Relaxed crystal structures

VRh3 (Pm-3m), relaxed in r2SCAN+rVV10:
{"group": "Pm-3m", "cell": {"a": 3.763}, "sites": [["V", "1a", 0, 0, 0], ["Rh", "3c", 0, 0.5, 0.5]]}

YRh5 (P6/mmm), relaxed in r2SCAN+rVV10:
{"group": "P6/mmm", "cell": {"a": 5.161, "c": 4.282}, "sites": [["Y", "1a", 0, 0, 0], ["Rh", "2c", "1/3", "2/3", 0], ["Rh", "3g", 0.5, 0, 0.5]]}

YRhZn (Pnma), relaxed in r2SCAN+rVV10:
{"group": "Pnma", "cell": {"a": 6.881, "b": 4.041, "c": 7.964}, "sites": [["Y", "4c", 0.0346, 0.25, 0.6859], ["Rh", "4c", 0.2604, 0.25, 0.3799], ["Zn", "4c", 0.1406, 0.25, 0.0651]]}

Hf3Rh4Cd2 (I4/mmm), relaxed in r2SCAN+rVV10:
{"group": "I4/mmm", "cell": {"a": 3.29, "c": 28.645}, "sites": [["Hf", "2a", 0, 0, 0], ["Hf", "4e", 0, 0, 0.1123], ["Rh", "4e", 0, 0, 0.4465], ["Rh", "4e", 0, 0, 0.3411], ["Cd", "4e", 0, 0, 0.2189]]}

Hf3Rh4Hg2 (I4/mmm), relaxed in r2SCAN+rVV10:
{"group": "I4/mmm", "cell": {"a": 3.301, "c": 29.087}, "sites": [["Hf", "2a", 0, 0, 0], ["Hf", "4e", 0, 0, 0.1106], ["Rh", "4e", 0, 0, 0.4475], ["Rh", "4e", 0, 0, 0.3454], ["Hg", "4e", 0, 0, 0.2159]]}

Hf4Rh4Hg3 (I4mm), relaxed in r2SCAN+rVV10:
{"group": "I4mm", "cell": {"a": 3.266, "c": 37.894}, "sites": [["Hf", "2a", 0, 0, 0], ["Hf", "2a", 0, 0, 0.0849], ["Hf", "2a", 0, 0, 0.1693], ["Hf", "2a", 0, 0, 0.2547], ["Rh", "2a", 0, 0, 0.5451], ["Rh", "2a", 0, 0, 0.628], ["Rh", "2a", 0, 0, 0.7101], ["Rh", "2a", 0, 0, 0.7892], ["Hg", "2a", 0, 0, 0.3372], ["Hg", "2a", 0, 0, 0.8922], ["Hg", "2a", 0, 0, 0.4477]]}

RhPdAs (Pnma), relaxed in r2SCAN+rVV10:
{"group": "Pnma", "cell": {"a": 6.599, "b": 3.758, "c": 7.191}, "sites": [["Pd", "4c", 0.0317, 0.25, 0.6558], ["As", "4c", 0.268, 0.25, 0.3795], ["Rh", "4c", 0.1391, 0.25, 0.0747]]}

RhPdAs (Pnma), no spin, relaxed in r2SCAN+rVV10:
{"group": "Pnma", "cell": {"a": 6.223, "b": 3.768, "c": 7.61}, "sites": [["Rh", "4c", 0.0264, 0.25, 0.6547], ["As", "4c", 0.2324, 0.25, 0.3809], ["Pd", "4c", 0.1319, 0.25, 0.0759]]}

Hf7Rh8Hg3Cd2 (P4/mmm), relaxed in r2SCAN+rVV10:
{"group": "P4/mmm", "cell": {"a": 3.281, "c": 33.81}, "sites": [["Hf", "1a", 0, 0, 0], ["Hf", "2g", 0, 0, 0.0929], ["Hf", "2g", 0, 0, 0.1864], ["Hf", "2g", 0, 0, 0.2816], ["Rh", "2h", 0.5, 0.5, 0.0465], ["Rh", "2h", 0.5, 0.5, 0.1396], ["Rh", "2h", 0.5, 0.5, 0.2318], ["Rh", "2h", 0.5, 0.5, 0.3214], ["Cd", "2g", 0, 0, 0.3738], ["Hg", "2h", 0.5, 0.5, 0.4355], ["Hg", "1b", 0, 0, 0.5]]}

HfRh (Pm-3m), no spin, relaxed in r2SCAN+rVV10:
{"group": "Pm-3m", "cell": {"a": 3.242}, "sites": [["Hf", "1a", 0, 0, 0], ["Rh", "1b", 0.5, 0.5, 0.5]]}

Zr3Rh4Cd2 (I4/mmm), relaxed in r2SCAN+rVV10:
{"group": "I4/mmm", "cell": {"a": 3.323, "c": 28.624}, "sites": [["Zr", "2a", 0, 0, 0], ["Zr", "4e", 0, 0, 0.113], ["Rh", "4e", 0, 0, 0.4458], ["Rh", "4e", 0, 0, 0.34], ["Cd", "4e", 0, 0, 0.2195]]}

Hf3Rh4HgCd (I4mm), relaxed in r2SCAN+rVV10:
{"group": "I4mm", "cell": {"a": 3.295, "c": 28.814}, "sites": [["Hf", "2a", 0, 0, 0], ["Hf", "2a", 0, 0, 0.1117], ["Hf", "2a", 0, 0, 0.8884], ["Rh", "2a", 0, 0, 0.5533], ["Rh", "2a", 0, 0, 0.4471], ["Rh", "2a", 0, 0, 0.658], ["Rh", "2a", 0, 0, 0.3437], ["Cd", "2a", 0, 0, 0.2179], ["Hg", "2a", 0, 0, 0.782]]}
